Relaxed structures: Fd-3m NdPt2(110) on F-43m CdSe(110)

2 cells of NdPt2(110) on 3 of CdSe(110), with [001] along [1-1-2]; the film is strained by −3.3% and −3.3% in the plane and +4.1% along its normal. The learned potential PET-MAD placed the film on the substrate, for up to three pairs of terminations. DFT then relaxed up to 6 Å on each side of the interface, with the rest of the substrate held and the rest of the film rigid, and the same atoms of each slab alone.

The interface (33 Cd, 20 Nd, 40 Pt and 33 Se atoms), relaxed in r2SCAN+rVV10:
126
Lattice="4.3211 6.1109 0 -8.6421 6.1109 0 0 0 50.4" pbc="T T F"
Se -2.155 1.693 6.568
Se -6.476 7.804 6.568
Se -2.155 7.804 6.568
Cd 0.005 0.479 7.3
Cd -4.316 6.59 7.3
Cd 0.005 6.59 7.3
Cd -2.156 3.071 8.792
Cd 2.165 3.071 8.792
Cd -2.156 9.182 8.792
Se -4.318 4.598 8.962
Se 0.003 4.598 8.962
Se -4.318 10.708 8.962
Se -2.156 1.574 11.03
Se -6.477 7.685 11.03
Se -2.156 7.685 11.03
Cd 0.005 0.041 11.119
Cd -4.316 6.152 11.119
Cd 0.005 6.152 11.119
Cd -2.16 3.055 13.224
Cd 2.16 3.055 13.224
Se -4.321 4.583 13.224
Se 0 4.583 13.224
Cd -2.16 9.166 13.224
Se -4.321 10.694 13.224
Cd 0 0 15.385
Se -2.161 1.528 15.385
Cd -4.321 6.111 15.385
Cd 0 6.111 15.385
Se -6.482 7.639 15.385
Se -2.161 7.639 15.385
Cd -2.16 3.055 17.545
Cd 2.16 3.055 17.545
Se -4.321 4.583 17.545
Se 0 4.583 17.545
Cd -2.16 9.166 17.545
Se -4.321 10.694 17.545
Cd 0 0 19.706
Se -2.16 1.528 19.706
Cd -4.321 6.111 19.706
Cd 0 6.111 19.706
Se -6.482 7.639 19.706
Se -2.161 7.639 19.706
Cd -2.16 3.055 21.866
Cd 2.16 3.055 21.866
Se -4.321 4.583 21.866
Se 0 4.583 21.866
Cd -2.16 9.166 21.866
Se -4.321 10.694 21.866
Se -2.166 7.533 23.889
Cd -4.369 6.097 24.011
Cd 0.105 6.159 24.006
Se -6.523 7.59 24.011
Se -2.11 1.641 24.1
Cd 4.259 6.071 24.072
Cd -2.366 9.181 25.892
Se -4.445 4.509 26.14
Cd -2.001 3.31 26.182
Se 0.193 4.745 26.207
Cd -6.511 9.101 26.156
Se -4.407 10.726 26.344
Se -1.921 7.21 27.67
Cd -4.554 6.153 28.221
Se -6.865 7.626 28.421
Se -2.167 2.299 28.595
Cd 0.636 5.765 28.712
Cd -4.134 9.824 28.937
Nd -0.566 9.183 29.245
Pt 1.477 3.359 30.129
Pt -2.717 6.63 30.057
Nd -0.359 0.97 30.478
Nd -1.422 4.311 31.112
Pt 1.422 5.734 31.329
Nd -5.343 7.242 31.259
Pt -2.659 9.095 31.292
Pt -0.467 7.454 31.385
Pt -4.882 10.471 31.414
Pt -2.493 1.996 32.645
Pt -7.023 5.292 32.66
Pt -2.666 6.779 32.755
Pt 1.712 3.594 32.88
Nd -0.851 9.227 33.68
Pt -2.601 4.423 34.046
Nd 3.359 6.012 33.968
Nd 0.025 5.906 34.116
Pt -4.795 5.98 34.14
Pt -0.476 2.872 34.174
Pt -6.964 7.457 34.236
Nd -4.222 8.992 34.17
Pt -2.69 2.142 35.532
Pt -6.929 5.129 35.549
Pt -2.632 6.681 35.539
Pt 1.66 3.617 35.597
Nd 0.026 1.293 36.919
Nd -4.295 4.349 36.919
Nd -1.019 4.403 36.921
Pt 1.665 5.902 36.919
Pt -0.498 7.43 36.92
Nd -5.34 7.458 36.921
Pt -2.656 8.957 36.919
Pt -4.819 10.486 36.92
Pt 1.668 3.614 38.324
Pt -2.653 6.67 38.324
Pt -2.674 2.061 38.392
Pt -6.995 5.116 38.392
Pt -0.492 2.873 39.768
Pt -2.627 4.386 39.778
Pt -4.813 5.928 39.768
Nd 0.065 5.935 39.768
Pt -6.948 7.441 39.778
Nd -4.256 8.99 39.768
Nd 3.43 6.111 40.051
Nd -0.891 9.166 40.051
Pt 1.694 3.658 41.084
Pt -2.627 6.714 41.084
Pt -2.534 2.243 41.538
Pt -6.855 5.299 41.538
Pt 1.605 5.88 42.598
Pt -0.506 7.403 42.593
Pt -2.716 8.935 42.598
Pt -4.827 10.459 42.593
Nd -1.083 4.358 42.761
Nd -5.404 7.413 42.761
Nd -0.373 0.789 43.73
Pt 1.292 3.127 43.718
Nd -4.694 3.845 43.73
Pt -3.029 6.183 43.718

The strained slab of Fd-3m NdPt2(110) alone (20 Nd and 40 Pt atoms), relaxed in r2SCAN+rVV10:
60
Lattice="4.3211 6.1109 0 -8.6421 6.1109 0 0 0 26.88" pbc="T T F"
Pt 1.459 3.368 6.685
Pt -2.791 6.523 6.76
Nd -0.185 1.045 7.01
Nd -0.905 4.519 7.74
Nd -5.309 7.634 7.738
Nd -4.337 4.338 7.758
Pt 1.656 5.952 7.905
Pt -4.81 10.528 7.901
Pt -0.429 7.545 8.047
Pt -2.618 9.088 8.048
Pt -2.349 2.272 8.857
Pt -6.944 5.523 8.855
Pt 1.71 3.714 9.373
Pt -2.603 6.783 9.383
Nd 3.408 6.119 10.442
Pt -2.673 4.383 10.547
Pt -4.844 5.918 10.545
Pt -0.476 2.951 10.689
Nd 0.072 5.949 10.702
Pt -6.927 7.511 10.69
Nd -4.281 9.027 10.701
Nd -0.992 9.061 10.69
Pt -2.663 2.115 12.031
Pt -6.984 5.17 12.031
Pt 1.656 3.64 12.118
Pt -2.708 6.635 12.094
Nd 0.018 1.32 13.448
Nd -4.303 4.376 13.448
Pt 1.657 5.929 13.448
Pt -0.506 7.457 13.45
Pt -2.664 8.984 13.448
Pt -4.827 10.513 13.45
Nd -1.027 4.43 13.45
Nd -5.348 7.485 13.45
Pt -2.682 2.088 14.922
Pt 1.66 3.641 14.854
Pt -7.003 5.143 14.922
Pt -2.661 6.697 14.854
Pt -0.5 2.9 16.298
Pt -2.635 4.413 16.307
Pt -4.821 5.955 16.298
Nd 0.056 5.962 16.298
Pt -6.956 7.468 16.307
Nd -4.264 9.017 16.298
Nd 3.422 6.138 16.581
Nd -0.899 9.193 16.581
Pt 1.686 3.685 17.613
Pt -2.635 6.741 17.613
Pt -2.542 2.27 18.068
Pt -6.863 5.326 18.068
Pt 1.596 5.906 19.128
Pt -0.514 7.43 19.123
Pt -2.725 8.962 19.128
Pt -4.835 10.486 19.123
Nd -1.091 4.385 19.29
Nd -5.412 7.44 19.29
Pt 1.284 3.154 20.248
Pt -3.037 6.21 20.248
Nd -0.382 0.816 20.26
Nd -4.703 3.871 20.26

The interface (33 Cd, 20 Nd, 40 Pt and 33 Se atoms), relaxed in r2SCAN+rVV10:
126
Lattice="4.3211 6.1109 0 -8.6421 6.1109 0 0 0 51.2" pbc="T T F"
Se -2.155 1.693 6.768
Se -6.476 7.804 6.768
Se -2.155 7.804 6.768
Cd 0.005 0.479 7.5
Cd -4.316 6.59 7.5
Cd 0.005 6.59 7.5
Cd -2.156 3.071 8.992
Cd 2.165 3.071 8.992
Cd -2.156 9.182 8.992
Se -4.318 4.598 9.162
Se 0.003 4.598 9.162
Se -4.318 10.708 9.162
Se -2.156 1.574 11.229
Se -6.477 7.685 11.229
Se -2.156 7.685 11.229
Cd 0.005 0.041 11.318
Cd -4.316 6.152 11.318
Cd 0.005 6.152 11.318
Cd -2.16 3.055 13.424
Cd 2.16 3.055 13.424
Se -4.321 4.583 13.424
Se 0 4.583 13.424
Cd -2.16 9.166 13.424
Se -4.321 10.694 13.424
Cd 0 0 15.585
Se -2.161 1.528 15.585
Cd -4.321 6.111 15.585
Cd 0 6.111 15.585
Se -6.482 7.639 15.585
Se -2.161 7.639 15.585
Cd -2.16 3.055 17.745
Cd 2.16 3.055 17.745
Se -4.321 4.583 17.745
Se 0 4.583 17.745
Cd -2.16 9.166 17.745
Se -4.321 10.694 17.745
Cd 0 0 19.906
Se -2.16 1.528 19.906
Cd -4.321 6.111 19.906
Cd 0 6.111 19.906
Se -6.482 7.639 19.906
Se -2.161 7.639 19.906
Cd -2.16 3.055 22.066
Cd 2.16 3.055 22.066
Se -4.321 4.583 22.066
Se 0 4.583 22.066
Cd -2.16 9.166 22.066
Se -4.321 10.694 22.066
Cd -0.041 0.123 24.126
Se -2.118 7.484 24.077
Se -6.464 7.619 24.225
Se 2.078 7.653 24.233
Cd -4.324 6.037 24.332
Cd 0.027 5.945 24.367
Cd -2.067 9.221 26.011
Se -4.345 10.551 26.046
Cd 2.081 3.001 26.408
Cd -2.156 3.083 26.362
Se -4.32 4.61 26.622
Se -0.023 4.592 26.648
Se -2.314 7.569 28.047
Se 2.243 7.314 28.343
Cd -3.972 11.562 28.386
Se -6.496 7.704 28.627
Cd -4.358 6.04 29.046
Cd -0.244 6.228 28.969
Nd -2.572 3.109 30.533
Nd -2.141 9.066 30.49
Nd 2.566 5.898 30.894
Pt -2.283 6.066 31.146
Nd -7.137 6.348 31.123
Pt -0.031 4.666 31.234
Pt 2.087 3.091 31.419
Pt -4.434 7.585 31.509
Pt -4.639 4.915 31.755
Pt -0.038 7.267 31.986
Pt -0.301 2.309 32.323
Pt -4.309 10.02 32.505
Nd -1.864 4.588 33.719
Pt -0.097 0.098 33.84
Pt -4.401 3.157 33.771
Pt -6.492 4.765 33.794
Pt 2 7.643 33.776
Nd -2.639 7.813 33.828
Nd 1.502 4.724 33.917
Nd -6.02 7.703 33.998
Pt -0.147 2.392 35.264
Pt -4.383 5.421 35.295
Pt -0.096 6.987 35.289
Pt -4.324 10.07 35.311
Nd -2.763 3.188 36.662
Pt 2.08 3.163 36.662
Pt -0.081 4.692 36.663
Nd -7.084 6.244 36.662
Pt -2.241 6.218 36.662
Nd 2.599 6.193 36.664
Pt -4.402 7.748 36.663
Nd -1.722 9.248 36.664
Pt -0.08 2.401 38.088
Pt -4.401 5.456 38.088
Pt -0.082 6.984 38.087
Pt -4.403 10.04 38.087
Pt -0.112 0.098 39.481
Pt -2.244 1.61 39.486
Pt -4.434 3.153 39.481
Pt -6.565 4.666 39.486
Nd 1.533 4.691 39.549
Nd -2.789 7.747 39.549
Nd -1.865 4.473 39.923
Nd -6.186 7.528 39.923
Pt -0.096 6.971 40.837
Pt -4.417 10.026 40.837
Pt -0.074 2.412 40.981
Pt -4.395 5.468 40.981
Pt 2.147 3.264 42.382
Pt -0.022 4.792 42.377
Pt -2.174 6.319 42.382
Pt -4.343 7.847 42.377
Nd 2.714 6.384 42.567
Nd -1.607 9.439 42.567
Pt 0.232 7.452 43.466
Pt -4.089 10.508 43.466
Pt -0.065 2.442 43.747
Pt -4.386 5.497 43.747
Nd -2.389 3.741 44.265
Nd -6.71 6.796 44.265

The strained slab of Fd-3m NdPt2(110) alone (20 Nd and 40 Pt atoms), relaxed in r2SCAN+rVV10:
60
Lattice="4.3211 6.1109 0 -8.6421 6.1109 0 0 0 26.88" pbc="T T F"
Nd -2.699 3.301 6.875
Nd 2.461 6.016 6.877
Nd -7.02 6.357 6.875
Nd -1.86 9.071 6.877
Pt 2.043 3.133 7.39
Pt -0.118 4.661 7.39
Pt -2.278 6.189 7.39
Pt -4.439 7.716 7.39
Pt -0.288 2.129 8.129
Pt -4.609 5.184 8.129
Pt 0.051 7.19 8.143
Pt -4.27 10.246 8.143
Pt -0.115 0.081 9.83
Pt -4.436 3.136 9.83
Pt 2.047 7.715 9.83
Pt -2.274 10.771 9.83
Nd -1.784 4.593 9.896
Nd 1.554 4.732 9.913
Nd -6.105 7.649 9.896
Nd -2.767 7.787 9.913
Pt -0.114 2.374 11.274
Pt -4.435 5.43 11.274
Pt -0.112 6.96 11.276
Pt -4.433 10.016 11.276
Pt 2.051 3.143 12.672
Nd -2.792 3.168 12.672
Pt -0.111 4.672 12.674
Nd -7.113 6.224 12.672
Pt -2.27 6.198 12.672
Nd 2.57 6.173 12.674
Pt -4.432 7.728 12.674
Nd -1.751 9.229 12.674
Pt -0.109 2.381 14.098
Pt -4.43 5.436 14.098
Pt -0.111 6.964 14.098
Pt -4.432 10.02 14.098
Pt 4.179 6.189 15.492
Pt 2.048 7.701 15.496
Pt -0.142 9.244 15.492
Pt -2.273 10.757 15.496
Nd 1.503 4.671 15.559
Nd -2.818 7.727 15.559
Nd -1.895 4.453 15.934
Nd -6.216 7.508 15.934
Pt -0.125 6.951 16.848
Pt -4.446 10.006 16.848
Pt -0.103 2.392 16.992
Pt -4.424 5.448 16.992
Pt 2.118 3.244 18.392
Pt -0.051 4.772 18.387
Pt -2.203 6.299 18.392
Pt -4.372 7.827 18.387
Nd 2.685 6.364 18.577
Nd -1.637 9.419 18.577
Pt 0.203 7.432 19.477
Pt -4.119 10.488 19.477
Pt -0.094 2.422 19.758
Pt -4.416 5.477 19.758
Nd -2.418 3.721 20.276
Nd -6.739 6.777 20.276
